Relaxed crystal structures

LaPt12Cu21Zn2 (R-3), relaxed in r2SCAN:
{"group": "R-3", "cell": {"a": 9.308, "c": 19.476}, "sites": [["La", "3a", 0, 0, 0], ["Pt", "18f", 0.1749, 0.3606, -0.0011], ["Pt", "18f", 0.1918, 0.0122, 0.1226], ["Zn", "6c", 0, 0, 0.3377], ["Cu", "9e", 0.5, 0, 0], ["Cu", "18f", 0.6617, -0.0218, 0.1081], ["Cu", "18f", 0.5142, 0.1631, 0.1077], ["Cu", "18f", 0.3433, 0.8344, 0.1143]]}

CaPt8Cu18Ag4Zn (P4/mmm), relaxed in r2SCAN:
{"group": "P4/mmm", "cell": {"a": 7.606, "c": 7.54}, "sites": [["Ca", "1a", 0, 0, 0], ["Zn", "1b", 0, 0, 0.5], ["Cu", "1c", 0.5, 0.5, 0], ["Cu", "1d", 0.5, 0.5, 0.5], ["Cu", "2f", 0, 0.5, 0], ["Cu", "2e", 0, 0.5, 0.5], ["Ag", "4j", 0.2659, 0.2659, 0], ["Cu", "4k", 0.2609, 0.2609, 0.5], ["Pt", "8s", 0.2671, 0, 0.2675], ["Cu", "8t", 0.2595, 0.5, 0.2658]]}

CaPt10Cu18Zn3 (P4/mmm), relaxed in r2SCAN:
{"group": "P4/mmm", "cell": {"a": 7.581, "c": 7.423}, "sites": [["Ca", "1a", 0, 0, 0], ["Zn", "1b", 0, 0, 0.5], ["Pt", "1c", 0.5, 0.5, 0], ["Pt", "1d", 0.5, 0.5, 0.5], ["Zn", "2f", 0, 0.5, 0], ["Cu", "2e", 0, 0.5, 0.5], ["Cu", "4j", 0.26, 0.26, 0], ["Cu", "4k", 0.2572, 0.2572, 0.5], ["Pt", "8s", 0.2676, 0, 0.2577], ["Cu", "8t", 0.2559, 0.5, 0.2519]]}
